Relaxed structures from a DFT study of randomly placed Al atoms on Re sites in Al6Re (Cmcm); 6.1 per 100 lattice sites, or 43% of the Re sites

They can include metastable forms, forms that only their symmetry keeps from distorting, and reference structures, such as a clean host or a free molecule. Many lattices were held, and may come from another functional. Learned potentials proposed many of the starting structures, and made any amorphous part.

A periodic cell (180 Al and 16 Re atoms), relaxed in PBEsol with the lattice free:
196
Lattice="7.5668 6.7427 -8.9133 -11.5697 3.3428 -9.1176 0.1366 13.3755 8.9474" pbc="T T T"
Al -2.577 11.147 -15.367
Al -4.122 8.984 -14.159
Al -1.406 9.453 -13.613
Al -2.49 13.55 -13.566
Al -7.691 7.634 -12.689
Al -3.545 11.049 -12.654
Al -3.734 17.712 -12.722
Al -5.326 8.94 -11.394
Al -5.305 15.676 -11.443
Al -3.926 6.656 -11.297
Al 2.358 8.894 -11.344
Re -7.805 9.792 -11.335
Al -0.113 9.978 -11.258
Al -1.446 12.297 -11.298
Al -4.055 13.37 -11.33
Al -3.932 20.017 -11.293
Al -6.507 12.014 -11.18
Al -2.484 15.512 -11.248
Al -9.229 5.492 -11.117
Al -2.54 8.812 -11.054
Al 1.312 12.292 -11.11
Al -7.584 7.648 -9.975
Al -3.952 11.012 -9.965
Al -3.92 17.714 -9.988
Al -0.244 7.575 -9.865
Al -0.285 14.481 -9.779
Al 3.432 11.128 -9.655
Al -6.398 10.08 -9.071
Al 2.368 13.843 -9.065
Al -2.342 19.713 -9.064
Al -2.528 6.456 -8.971
Al -5.3 6.636 -8.969
Al -1.524 10.258 -8.965
Al -2.53 13.121 -8.994
Al -5.361 13.241 -9.004
Al -1.54 16.896 -9.011
Al -3.793 22.186 -8.952
Al 5.131 6.581 -8.949
Al 2.266 6.974 -8.934
Al 1.281 9.703 -8.904
Al -3.974 15.594 -8.5
Al -3.921 9.021 -8.293
Al -7.917 5.747 -8.235
Al -7.788 12.421 -8.175
Al 0.189 12.419 -8.241
Al 4.122 9.098 -8.136
Al -0.045 5.864 -7.911
Al -1.256 21.414 -7.164
Al -1.485 14.659 -6.974
Al -5.18 18.02 -7.024
Al -5.237 4.7 -6.939
Al -8.994 8.055 -6.926
Re -3.897 13.646 -6.859
Al -3.829 20.386 -6.944
Re -7.695 3.593 -6.819
Al 2.274 4.721 -6.766
Re 3.704 6.944 -6.779
Re -3.871 6.956 -6.791
Al -6.292 8.05 -6.785
Al -1.465 8.083 -6.843
Al 7.565 9.986 -6.77
Re -7.683 10.296 -6.8
Re -0.115 10.311 -6.81
Al 2.336 11.252 -6.841
Al -5.235 11.379 -6.819
Al 3.782 13.546 -6.765
Al -6.316 14.598 -6.802
Al 0.016 16.863 -6.771
Al 6.274 7.585 -6.725
Al -2.525 4.725 -6.556
Al -2.52 11.433 -6.617
Al -2.42 18.116 -6.586
Al 1.236 8.057 -6.508
Al 5.132 11.301 -6.469
Al 1.293 14.59 -6.548
Al -3.84 15.915 -5.69
Al -0.07 19.272 -5.698
Al -7.739 5.816 -5.532
Al -3.846 9.143 -5.514
Al -0.086 12.444 -5.464
Al 3.675 9.137 -5.449
Al 3.544 15.899 -5.424
Al -7.655 12.329 -5.26
Al -0.104 5.633 -5.151
Al 7.39 12.225 -5.106
Al -9.106 9.763 -4.715
Al -10.108 13.6 -4.681
Al -5.202 19.867 -4.692
Al -6.316 3.631 -4.596
Al -5.198 6.582 -4.561
Al -6.258 10 -4.643
Al -5.15 13.384 -4.584
Al -2.492 13.604 -4.583
Al -6.157 16.968 -4.617
Al 2.432 19.766 -4.602
Al -2.299 20.211 -4.585
Al -1.39 3.123 -4.469
Al 1.315 3.283 -4.477
Al 2.455 6.616 -4.515
Al -2.529 6.868 -4.521
Al 6.201 9.605 -4.499
Al -1.387 9.953 -4.527
Al 1.313 10.19 -4.494
Al 2.435 13.053 -4.496
Al 5.2 13.71 -4.467
Al -1.393 16.53 -4.464
Al 5.101 6.922 -4.409
Al 1.379 17.163 -4.395
Al -7.602 14.638 -4.042
Al -3.821 11.015 -3.763
Al 0.04 7.722 -3.746
Al 0.053 14.292 -3.711
Al -3.76 17.67 -3.672
Al -7.615 7.648 -3.615
Al 4.026 17.664 -3.569
Al -3.795 4.268 -3.537
Al 3.978 10.877 -3.496
Al 0.214 20.818 -3.53
Al -8.943 12.255 -2.617
Al -1.362 5.407 -2.488
Al -5.084 8.681 -2.535
Al -1.369 12.013 -2.454
Al 2.413 15.352 -2.499
Al -10.012 15.46 -2.514
Al 1.354 5.384 -2.39
Al -5.122 15.363 -2.439
Al -1.369 18.586 -2.431
Al 2.391 8.689 -2.317
Re -0.017 9.782 -2.263
Al -7.553 10.034 -2.324
Al -6.189 12.312 -2.322
Re 3.781 13.132 -2.303
Re -3.755 13.155 -2.343
Re 0.049 16.415 -2.288
Al -7.602 16.702 -2.348
Al -6.236 18.884 -2.345
Al 3.769 20.004 -2.262
Re -0.027 3.185 -2.202
Re -3.786 6.448 -2.249
Al -2.398 8.685 -2.206
Al 5.119 15.384 -2.187
Al 1.358 11.983 -2.128
Al -2.388 2.093 -1.99
Al -2.4 15.368 -2.049
Al 1.361 18.633 -1.96
Al -3.88 10.953 -1.078
Al -7.733 14.356 -1.138
Al 0.042 7.561 -0.994
Al -0.107 14.22 -1.003
Al -3.908 17.632 -0.988
Al 3.788 17.683 -0.856
Al 3.809 11.05 -0.758
Al -0.02 1.44 -0.26
Al 1.374 3.822 -0.067
Al -1.401 3.893 -0.101
Al -2.367 6.604 -0.087
Al -6.112 9.756 -0.08
Al 5.184 13.43 -0.083
Al 2.442 13.591 -0.09
Al -5.114 13.673 -0.099
Al -9.021 16.812 -0.067
Al -1.301 16.967 -0.069
Al 1.319 9.89 -0.016
Al -1.332 10.293 -0.034
Al -2.464 13.142 -0.023
Al -6.2 16.492 -0.04
Al 1.364 16.525 -0.006
Al 6.14 16.633 0.05
Al 2.436 6.67 0.066
Al -7.393 12.245 0.464
Al -3.663 9.203 0.847
Al 0.142 12.532 0.903
Al -3.613 15.854 0.872
Al 3.801 15.804 0.969
Al -0.022 5.917 1.127
Al -5.056 11.472 1.896
Al -1.318 8.207 1.983
Al 2.484 11.305 2.03
Al -1.334 14.756 2.023
Re -3.76 13.686 2.215
Re -0.005 17.019 2.218
Al 1.444 8.086 2.345
Re 0.08 10.37 2.283
Al 3.87 13.473 2.255
Al 1.353 14.83 2.256
Al 5.182 18.102 2.332
Al -2.318 11.501 2.407
Al -6.134 14.789 2.372
Al 0.126 12.62 3.574
Al -3.783 15.828 3.596
Al 3.887 15.796 3.606
Al -1.366 9.72 4.348
Al -2.338 13.622 4.409
Al 2.465 13.662 4.526
Al 0.054 14.254 5.708
Al -1.338 12.115 6.599

A periodic cell (180 Al and 16 Re atoms), relaxed in PBEsol with the lattice free:
196
Lattice="3.7685 10.037 -8.8866 -3.8499 -10.161 -9.0581 -15.2274 6.7286 -0.0226" pbc="T T T"
Al -3.648 2.256 -17.057
Al -15.378 5.787 -16.696
Al -10.159 4.382 -16.072
Al -5.321 4.412 -15.99
Re -7.722 3.518 -15.822
Al -3.893 -0.036 -15.664
Al -9.015 1.243 -15.679
Al -11.407 6.677 -15.725
Al -13.91 7.882 -15.673
Al -6.326 1.332 -15.481
Al -1.472 1.278 -15.547
Al -12.982 4.583 -15.444
Al -11.434 2.363 -14.584
Al -7.808 5.806 -14.537
Al -11.674 9.134 -14.461
Al -7.865 -1.161 -14.167
Al -3.947 2.26 -14.231
Al -15.278 5.372 -13.855
Al -13.883 2.847 -13.554
Al -1.486 -3.645 -13.469
Al -9.068 3.272 -13.548
Al -6.374 3.546 -13.521
Al -5.322 -0.206 -13.427
Al -2.466 0.03 -13.384
Al -12.927 0.29 -13.404
Al -10.102 0.263 -13.429
Al -12.826 6.682 -13.434
Al -5.296 6.669 -13.382
Al -10.048 6.946 -13.403
Al -1.47 3.227 -13.349
Al -2.468 6.956 -13.344
Al -13.821 10.363 -13.294
Al -3.781 -2.377 -12.812
Al 0.019 1.012 -12.701
Al -11.596 4.262 -12.737
Al -3.892 4.331 -12.685
Al -15.582 0.742 -12.553
Al -7.606 0.99 -12.647
Al -7.622 7.535 -12.404
Al -11.206 10.857 -12.446
Al -3.876 -6.854 -11.356
Al -5.233 -4.566 -11.38
Al -7.719 -3.464 -11.358
Al -13.842 -1.313 -11.386
Al -9.031 -1.215 -11.364
Al -5.224 2.011 -11.351
Al -9.091 5.241 -11.387
Re -11.445 -0.282 -11.295
Re -3.89 -0.246 -11.252
Re -7.654 3.1 -11.267
Al -15.202 3.271 -11.28
Al -1.42 5.29 -11.267
Re -11.462 6.392 -11.259
Al -2.49 -4.591 -11.195
Al -1.484 -1.292 -11.192
Al -12.75 1.939 -11.161
Re -0.054 3.066 -11.197
Re -3.826 6.372 -11.205
Al -5.209 8.586 -11.243
Al -12.85 8.675 -11.232
Al -7.727 9.973 -11.217
Al -6.288 -1.263 -11.063
Al -10.064 1.988 -11.143
Al -13.919 5.529 -11.111
Al -10.144 8.605 -11.078
Re -11.476 13.074 -11.124
Al -16.698 -1.305 -10.988
Al -2.499 1.956 -11.029
Al -6.305 5.329 -11.032
Al -9.024 12.338 -11.042
Al 1.317 5.3 -10.939
Al -2.417 8.518 -10.94
Al -11.492 -2.625 -10.325
Al -3.881 -2.472 -10.029
Al -11.524 4.177 -9.986
Al -3.84 10.715 -10.024
Al -7.944 -5.768 -9.888
Al -15.251 0.974 -9.889
Al -3.905 4.186 -9.906
Al -7.732 0.976 -9.842
Al -0.08 0.964 -9.786
Al -11.411 10.957 -9.768
Al -7.639 7.701 -9.691
Al -3.86 -8.948 -9.585
Al -0.07 7.645 -9.561
Al -13.864 -3.354 -9.18
Al -5.308 -6.253 -9.076
Al -16.76 -3.633 -9.068
Al -6.264 -3.509 -9.061
Al -9.115 -3.292 -9.085
Al -10.07 -7.311 -9.028
Al -2.493 -6.411 -9.046
Al -10.141 -0.174 -9.025
Al -2.557 -0.145 -8.978
Al -12.811 0.009 -9.037
Al -5.2 0.172 -8.995
Al -6.297 3.159 -8.982
Al -13.847 3.256 -8.952
Al -8.994 3.469 -9.015
Al -10.101 6.431 -9.017
Al -12.743 6.722 -9.007
Al -5.105 6.793 -8.974
Al -1.468 -3.384 -8.928
Al -1.377 3.497 -8.925
Al -2.471 6.381 -8.914
Al -9.044 9.91 -8.903
Al 1.406 9.933 -8.854
Al -13.928 10.01 -8.924
Al -6.167 9.991 -8.911
Al -1.477 10.197 -8.865
Al -5.199 12.969 -8.919
Al -10.136 13.658 -8.866
Al 2.432 6.678 -8.83
Al -7.601 -1.131 -8.373
Al -11.469 -4.396 -8.341
Al -15.407 -1.104 -8.308
Al -15.232 5.656 -8.274
Al -7.777 12.249 -8.254
Al -3.754 2.405 -8.058
Al -7.538 5.656 -8.145
Al -11.466 9.079 -8.055
Al -3.9 -4.191 -8.014
Al -11.382 2.451 -8.029
Al 0.036 5.702 -7.832
Al -3.768 9.209 -7.803
Al -12.815 -1.983 -6.985
Al -9.006 1.31 -6.95
Al -9.005 7.799 -6.967
Al -5.217 -1.974 -6.931
Al -1.388 1.255 -6.934
Al -5.132 4.645 -6.94
Al -1.408 7.912 -6.894
Al -13.92 7.962 -6.909
Al -10.156 11.437 -6.866
Al -7.677 -3.393 -6.803
Al -10.121 -2.034 -6.793
Re -11.442 0.225 -6.799
Al -16.56 1.385 -6.818
Re -15.225 3.576 -6.791
Al -12.797 4.671 -6.785
Re -11.449 6.914 -6.755
Al -3.762 -6.564 -6.733
Re -3.838 0.199 -6.741
Al -13.833 1.335 -6.668
Al -6.259 1.325 -6.689
Re -7.627 3.551 -6.718
Al -10.091 4.666 -6.736
Re -3.791 6.903 -6.697
Al -6.213 7.867 -6.715
Al -6.335 -5.635 -6.606
Al -2.436 -2.047 -6.62
Re -0.029 3.485 -6.619
Al -7.667 10.036 -6.614
Al -12.857 11.331 -6.563
Re -11.499 13.635 -6.584
Al -2.429 4.631 -6.509
Al 1.333 7.9 -6.509
Al -7.675 -0.993 -5.668
Al -15.272 5.783 -5.513
Al -3.979 -4.25 -5.362
Al -11.194 9.141 -5.405
Al -3.921 2.315 -5.33
Al -7.715 5.678 -5.3
Al -11.528 2.226 -5.208
Al -12.86 -0.418 -4.691
Al -0.033 5.214 -4.747
Al -5.222 -0.347 -4.579
Al -10.026 -0.145 -4.626
Al -9.038 3.214 -4.612
Al -6.159 3.559 -4.566
Al -5.191 6.423 -4.597
Al -12.916 6.732 -4.593
Al -10.068 6.772 -4.581
Al -13.824 9.473 -4.56
Al -1.369 -3.589 -4.505
Al -2.408 0.003 -4.54
Al -1.42 2.751 -4.522
Al -13.924 3.406 -4.513
Al -2.368 6.82 -4.545
Al -7.544 8.002 -4.061
Al -7.558 0.84 -3.775
Al -11.404 4.377 -3.755
Al -3.573 4.258 -3.574
Al -3.7 -2.491 -3.458
Al -0.035 0.68 -3.289
Al -5.153 2.121 -2.505
Al -9.025 5.393 -2.476
Al -10.086 2.114 -2.425
Al -13.839 5.204 -2.35
Al -6.263 5.404 -2.367
Al -1.371 -1.511 -2.268
Al -7.604 3.141 -2.319
Al -11.492 6.666 -2.321
Al -3.798 -0.13 -2.238
Al -2.43 2.153 -1.879
Al -11.216 4.367 -0.88

A periodic cell (180 Al and 16 Re atoms), relaxed in PBEsol with the lattice free:
196
Lattice="-11.5842 -3.3639 -9.0276 -11.4516 -3.394 8.8741 -7.6382 13.3774 -0.077" pbc="T T T"
Al -16.734 7.983 -7.07
Al -16.825 1.221 -7.009
Re -19.195 6.873 -6.921
Al -12.941 -2.05 -6.758
Al -10.201 -2.041 -6.839
Re -11.581 0.207 -6.779
Al -15.444 3.413 -6.763
Al -17.949 4.628 -6.759
Al -14 1.24 -6.687
Al -19.091 9.097 -5.746
Al -15.349 5.841 -5.618
Al -7.658 -1.007 -5.392
Al -19.258 2.258 -5.275
Al -11.562 2.311 -5.255
Al -15.347 -1.319 -4.962
Al -16.807 -3.831 -4.659
Al -17.789 0.021 -4.693
Al -21.751 3.421 -4.65
Al -20.659 6.739 -4.71
Al -17.773 6.706 -4.726
Al -13.963 -3.799 -4.627
Al -10.165 -0.279 -4.593
Al -12.919 -0.043 -4.551
Al -13.971 3.66 -4.55
Al -12.898 6.559 -4.582
Al -16.725 10.046 -4.61
Al -14.024 10.06 -4.568
Al -9.096 3.341 -4.491
Al -16.844 3.592 -4.51
Al -15.366 1.258 -4.176
Al -19.329 4.428 -3.853
Al -7.82 0.952 -3.758
Al -11.668 -2.517 -3.739
Al -15.346 7.601 -3.662
Al -19.043 -2.515 -3.626
Al -11.492 4.256 -3.575
Al -22.905 7.395 -3.357
Al -20.6 2.121 -2.579
Al -16.691 -1.147 -2.502
Al -12.99 2.027 -2.512
Al -24.462 5.169 -2.53
Re -26.838 6.386 -2.478
Al -12.889 8.664 -2.475
Al -15.455 -3.464 -2.368
Al -8.949 -1.401 -2.397
Al -13.908 -1.273 -2.374
Al -19.205 -0.076 -2.43
Al -5.293 1.926 -2.41
Al -17.773 2.113 -2.381
Re -23.07 2.937 -2.423
Re -15.359 3.141 -2.378
Al -16.627 5.419 -2.431
Al -19.15 6.658 -2.408
Al -17.736 8.877 -2.389
Al -21.593 -1.345 -2.32
Re -3.851 -0.27 -2.268
Al -11.383 -0.061 -2.286
Re -7.698 3.047 -2.326
Al -21.711 5.155 -2.31
Al -9.112 5.315 -2.322
Re -11.542 6.423 -2.331
Al -10.176 8.602 -2.335
Re -15.293 9.775 -2.331
Al -10.162 2.222 -2.162
Al -13.94 5.365 -2.166
Al -20.618 8.8 -2.216
Al -17.843 -4.786 -2.097
Al -6.245 -1.397 -2.131
Al -6.346 5.247 -2.11
Al -15.307 0.875 -1.173
Al -11.534 -2.42 -1.084
Al -23.147 0.725 -1.13
Al -26.968 4.208 -1.116
Al -19.363 4.284 -1.086
Al -11.349 10.871 -1.084
Al -19.358 -2.342 -0.956
Al -7.845 0.846 -1.018
Al -7.66 7.508 -1.039
Al -15.489 7.674 -0.899
Al -3.908 4.29 -0.802
Al -11.485 4.449 -0.728
Al -23.076 8.047 -0.487
Al -28.168 6.812 -0.262
Al -16.873 -2.925 -0.152
Al -20.665 0.145 -0.166
Al -13.956 3.23 -0.172
Al -24.363 3.437 -0.186
Al -16.784 3.603 -0.221
Al -25.468 6.469 -0.22
Al -20.623 6.757 -0.176
Al -13.88 9.949 -0.176
Al -21.593 -3.428 -0.082
Al -24.449 -3.223 -0.119
Al -13.916 -3.009 -0.137
Al -25.443 -0.302 -0.114
Al -17.739 -0.172 -0.148
Al -21.68 2.986 -0.145
Al -6.312 3.046 -0.061
Al -8.947 3.521 -0.061
Al -17.763 6.295 -0.07
Al -10.093 6.78 -0.102
Al -12.852 6.908 -0.111
Al -16.726 10.232 -0.142
Al -10.038 -0.384 0.049
Al -12.917 -0.135 -0.017
Al -2.493 -0.048 0.031
Al -5.165 0.168 -0.023
Al -5.289 6.762 -0.003
Al -9.049 9.724 -0.038
Al -6.192 9.657 -0.035
Al -7.607 12.106 0.379
Al -26.693 2.168 0.507
Al -11.455 2.175 0.466
Al -19.024 2.269 0.573
Al -22.986 5.665 0.596
Al -19.139 9.062 0.652
Al -19.022 -4.287 0.798
Al -7.49 -0.97 0.815
Al -15.195 5.712 0.795
Al -15.365 -0.894 0.864
Al -11.578 9.176 0.897
Al -22.935 -0.885 0.952
Al -3.783 2.422 1.035
Al -7.645 5.819 0.996
Al -20.562 4.608 1.822
Al -16.757 7.929 1.846
Al -9.002 1.356 1.897
Al -24.381 1.383 1.962
Al -12.8 4.731 1.956
Re -26.873 6.853 1.999
Re -19.192 6.882 2.03
Al -10.04 11.335 1.993
Al -12.779 11.413 1.971
Al -15.334 -3.348 2.074
Al -12.832 -1.994 2.113
Al -19.272 0.021 2.075
Al -16.779 1.145 2.087
Al -15.344 3.326 2.072
Re -22.987 3.569 2.051
Al -25.417 4.68 2.128
Re -11.445 6.948 2.136
Al -24.443 7.815 2.068
Al -15.234 10.062 2.128
Re -11.443 0.235 2.172
Re -7.617 3.565 2.178
Al -10.06 4.712 2.203
Al -9.057 8.028 2.229
Al -20.594 -2.224 2.258
Al -17.795 -2.155 2.313
Re -3.758 0.224 2.29
Al -13.9 1.132 2.274
Al -21.697 1.331 2.251
Al -6.214 1.321 2.33
Al -17.803 4.695 2.333
Al -21.613 7.812 2.264
Al -13.898 7.807 2.332
Al -10.13 -2.007 2.374
Al -11.6 2.541 3.199
Al -19.236 2.371 3.288
Al -23.1 5.667 3.442
Al -19.25 9.084 3.381
Al -15.49 -1.047 3.54
Al -7.746 -0.96 3.491
Al -11.596 9.139 3.533
Al -15.387 5.543 3.585
Al -20.476 6.269 4.215
Al -17.739 6.919 4.231
Al -16.758 2.956 4.315
Al -9 3.017 4.282
Al -21.59 3.405 4.308
Al -13.877 3.418 4.316
Al -12.807 6.374 4.344
Al -16.716 -3.593 4.421
Al -13.886 -3.153 4.44
Al -12.841 -0.327 4.352
Al -10.032 0.261 4.368
Al -16.713 9.857 4.353
Al -13.824 10.28 4.449
Al -17.732 0.212 4.462
Al -15.184 7.689 5.044
Al -22.74 7.59 5.088
Al -19.001 4.143 5.201
Al -15.078 0.844 5.313
Al -11.295 4.11 5.256
Al -11.387 -2.501 5.404
Al -16.638 5.463 6.317
Al -8.986 -1.412 6.473
Al -12.844 2.036 6.516
Al -19.17 6.545 6.523
Al -15.334 3.185 6.6
Al -20.473 8.855 6.592
Al -11.431 -0.178 6.653
Al -13.877 5.382 6.747
Al -17.671 8.746 6.704
Al -13.982 -1.426 6.855
Al -11.504 -2.325 8.26

A periodic cell (168 Al and 28 Re atoms), relaxed in PBEsol with the lattice free:
196
Lattice="7.5386 6.5747 -8.9773 -11.4137 3.288 -9.066 0.0395 13.1608 9.0193" pbc="T T T"
Al -2.497 11.234 -15.69
Al -3.916 8.993 -14.441
Al -1.391 9.738 -13.533
Al -6.318 9.989 -13.537
Al -2.528 13.281 -13.518
Al -7.583 7.445 -12.652
Al -0.002 7.442 -12.615
Al -3.793 10.736 -12.635
Al -3.795 17.311 -12.628
Al -8.999 5.206 -11.398
Al -5.209 8.495 -11.38
Al -1.419 11.784 -11.361
Al -5.21 15.074 -11.376
Re -3.843 6.289 -11.283
Al 2.372 8.494 -11.343
Re -7.634 9.578 -11.299
Re -0.053 9.577 -11.264
Re -3.843 12.868 -11.28
Re -3.845 19.446 -11.278
Al -2.477 8.495 -11.188
Al -6.268 11.785 -11.205
Al 1.313 11.784 -11.17
Al -2.478 15.075 -11.185
Al -7.683 7.442 -9.954
Al -0.102 7.443 -9.917
Al -3.893 10.73 -9.936
Al 3.688 10.729 -9.9
Al -0.103 14.018 -9.917
Al -3.894 17.312 -9.93
Al -10.088 6.447 -9.048
Al -2.507 6.449 -9.013
Al 5.075 6.448 -8.978
Al -5.16 6.708 -9.048
Al 2.422 6.706 -9.013
Al -6.298 9.737 -9.029
Al 1.283 9.739 -8.994
Al -1.369 9.997 -9.029
Al -2.508 13.025 -9.01
Al -5.16 13.285 -9.045
Al 2.42 13.284 -9.01
Al -6.299 16.315 -9.027
Al -1.37 16.573 -9.026
Al -2.509 19.608 -9.009
Al -7.566 5.709 -8.142
Al 0.016 5.706 -8.109
Al -3.775 8.998 -8.123
Al 3.806 8.997 -8.088
Al -7.566 12.286 -8.142
Al 0.014 12.287 -8.103
Al -3.776 15.574 -8.123
Al -3.777 22.157 -8.117
Al -5.19 4.658 -6.871
Al -8.981 7.948 -6.888
Al -1.399 7.947 -6.852
Al -5.19 11.236 -6.868
Al -5.191 17.815 -6.868
Re -7.613 3.574 -6.794
Al 2.392 4.656 -6.837
Re -3.823 6.863 -6.776
Al 6.181 7.945 -6.815
Re -7.614 10.153 -6.792
Re -0.033 10.152 -6.757
Al 2.391 11.236 -6.832
Re -3.824 13.442 -6.773
Al -1.4 14.526 -6.849
Re -0.033 16.731 -6.755
Re -3.825 20.02 -6.772
Al -1.401 21.104 -6.847
Al -2.455 4.658 -6.68
Re 3.758 6.862 -6.742
Al -6.245 7.948 -6.695
Al 1.336 7.948 -6.662
Al -2.455 11.237 -6.676
Re 3.757 13.441 -6.739
Al -6.246 14.527 -6.693
Al 1.335 14.526 -6.658
Al -2.456 17.816 -6.676
Al 5.126 11.236 -6.642
Al -7.665 5.708 -5.446
Al -0.084 5.709 -5.414
Al -3.875 8.998 -5.428
Al 3.706 8.996 -5.393
Al -7.665 12.289 -5.446
Al -0.085 12.286 -5.408
Al -3.875 15.578 -5.427
Al 3.706 15.577 -5.393
Al -0.085 18.867 -5.41
Al -8.931 9.746 -4.553
Al -1.35 3.166 -4.521
Al -6.275 3.413 -4.525
Al 1.306 3.413 -4.49
Al -5.14 6.455 -4.537
Al 2.44 6.453 -4.502
Al -2.485 6.702 -4.506
Al -1.35 9.742 -4.518
Al 6.231 9.744 -4.483
Al -6.276 9.994 -4.522
Al 1.305 9.99 -4.488
Al -5.141 13.033 -4.534
Al 2.44 13.033 -4.499
Al -10.067 13.281 -4.539
Al -2.487 13.282 -4.503
Al 5.095 13.281 -4.468
Al -1.351 16.324 -4.516
Al -6.277 16.572 -4.52
Al 1.304 16.571 -4.485
Al -5.142 19.611 -4.533
Al 2.439 19.609 -4.498
Al -2.487 19.859 -4.502
Al -3.751 4.158 -3.621
Al -7.542 7.449 -3.638
Al 0.039 7.445 -3.601
Al -3.752 10.737 -3.618
Al 3.829 10.736 -3.584
Al -7.543 14.026 -3.634
Al 0.038 14.027 -3.601
Al -3.753 17.315 -3.614
Al 3.829 17.313 -3.579
Al -5.167 8.498 -2.364
Al -8.959 11.788 -2.379
Al -5.169 15.077 -2.361
Re -0.011 3.002 -2.252
Al -1.377 5.208 -2.347
Re -3.802 6.291 -2.268
Al 2.413 8.497 -2.329
Re -7.592 9.581 -2.284
Re -0.012 9.58 -2.25
Al -1.378 11.787 -2.345
Re -3.803 12.871 -2.266
Al 2.412 15.076 -2.326
Re -7.593 16.161 -2.282
Al -1.378 18.366 -2.341
Al -2.435 1.919 -2.178
Al 1.356 5.208 -2.156
Al -2.435 8.498 -2.173
Al -6.227 11.788 -2.189
Al 1.354 11.787 -2.156
Re 3.779 12.87 -2.23
Al -10.017 15.078 -2.207
Al -2.437 15.077 -2.171
Re -0.013 16.159 -2.247
Al -6.227 18.368 -2.187
Al 1.354 18.366 -2.151
Re 3.777 19.448 -2.229
Al 5.145 15.076 -2.134
Al -0.059 0.864 -0.908
Al -0.06 7.445 -0.903
Al -3.851 10.735 -0.92
Al 3.729 10.733 -0.885
Al -7.642 14.026 -0.935
Al -0.061 14.022 -0.902
Al -3.852 17.314 -0.916
Al 3.729 17.314 -0.88
Al -1.327 3.418 -0.016
Al -2.466 6.451 0.002
Al 2.464 6.709 0.002
Al -6.256 9.739 -0.015
Al 1.325 9.741 0.02
Al -1.327 9.999 -0.015
Al -2.466 13.031 0.004
Al -5.118 13.288 -0.031
Al 2.462 13.286 0.005
Al -6.258 16.321 -0.012
Al 1.323 16.318 0.023
Al -8.91 16.58 -0.047
Al -1.329 16.576 -0.012
Al 6.253 16.579 0.023
Al 0.057 5.708 0.905
Al -3.733 8.999 0.889
Al -7.524 12.289 0.872
Al 0.056 12.29 0.911
Al -3.735 15.579 0.893
Al 3.847 15.576 0.927
Al -5.148 11.239 2.145
Al -1.358 7.949 2.161
Al 2.432 11.238 2.181
Re -3.782 13.445 2.241
Al -1.359 14.528 2.166
Re 0.01 3.576 2.256
Re 0.008 10.154 2.257
Al -2.413 11.24 2.337
Re 3.799 13.443 2.276
Al -6.204 14.53 2.32
Re 0.008 16.734 2.259
Al 1.377 7.95 2.353
Al 1.376 14.529 2.357
Al 5.166 17.818 2.375
Al -0.042 5.713 3.601
Al -0.043 12.288 3.606
Al -3.834 15.579 3.589
Al 3.747 15.58 3.622
Al -1.309 9.745 4.496
Al 2.482 13.035 4.515
Al -2.445 13.283 4.511
Al 0.08 14.03 5.412
Al -1.336 11.79 6.668
